Relaxed crystal structures

K2MnI4 (P21/m), relaxed in r2SCAN+rVV10:
{"group": "P2_1/m", "cell": {"a": 7.854, "b": 8.064, "c": 9.457, "beta": 107.76}, "sites": [["K", "2e", 0.2246, 0.25, 0.056], ["K", "2e", 0.2476, 0.25, 0.5624], ["Mn", "2e", 0.7719, 0.25, 0.1956], ["I", "2e", 0.5803, 0.25, 0.3863], ["I", "2e", 0.5839, 0.25, 0.9065], ["I", "4f", 0.0049, 0.5054, 0.2562]]}

K2AuI4 (P4/mmm), relaxed in r2SCAN+rVV10:
{"group": "P4/mmm", "cell": {"a": 7.996, "c": 4.465}, "sites": [["Au", "1a", 0, 0, 0], ["K", "2e", 0, 0.5, 0.5], ["I", "4j", 0.244, 0.244, 0]]}

KFeI4 (I41/a), relaxed in r2SCAN+U:
{"group": "I4_1/a", "origin": 2, "cell": {"a": 7.594, "c": 18.281}, "sites": [["Fe", "4a", 0, 0.25, 0.125], ["K", "4b", 0, 0.25, 0.625], ["I", "16f", 0.139, 0.004, 0.2025]]}

K2MnPdI6 (P21/c), relaxed in r2SCAN+rVV10:
{"group": "P2_1/n", "cell": {"a": 7.39, "b": 7.887, "c": 12.29, "beta": 94.37}, "sites": [["Mn", "2a", 0, 0, 0], ["Pd", "2d", 0, 0, 0.5], ["K", "4e", 0.947, 0.5929, 0.2657], ["I", "4e", 0.0929, 0.0013, 0.218], ["I", "4e", 0.3253, 0.2113, 0.9539], ["I", "4e", 0.1962, 0.6737, 0.9529]]}

K2AgFeI6 (C2), relaxed in r2SCAN+rVV10:
{"group": "C2", "cell": {"a": 15.632, "b": 13.381, "c": 8.406, "beta": 109.43}, "sites": [["K", "2a", 0, 0.8677, 0], ["K", "2b", 0, 0.1324, 0.5], ["K", "2a", 0, 0.408, 0], ["K", "2b", 0, 0.7344, 0.5], ["Fe", "4c", 0.2902, 0.1346, 1.0185], ["Ag", "4c", 0.2932, 0.954, 0.5057], ["I", "4c", 0.1225, 0.1021, 0.9352], ["I", "4c", 0.3175, 0.3127, 0.1267], ["I", "4c", 0.1083, 0.9391, 0.3921], ["I", "4c", 0.3803, 0.7841, 0.6527], ["I", "4c", 0.3544, 0.115, 0.7725], ["I", "4c", 0.3791, 1.0168, 0.2641]]}

K2AgFeI6 (P21/c), relaxed in r2SCAN+rVV10:
{"group": "P2_1/c", "cell": {"a": 7.465, "b": 11.101, "c": 8.697, "beta": 107.35}, "sites": [["Fe", "2a", 0, 0, 0], ["Ag", "2c", 0, 0, 0.5], ["K", "4e", 0.4992, 0.2565, 0.1231], ["I", "4e", 0.8887, 0.2395, 0.9721], ["I", "4e", 0.2741, 0.0459, 0.3005], ["I", "4e", 0.2587, 0.0442, 0.8304]]}
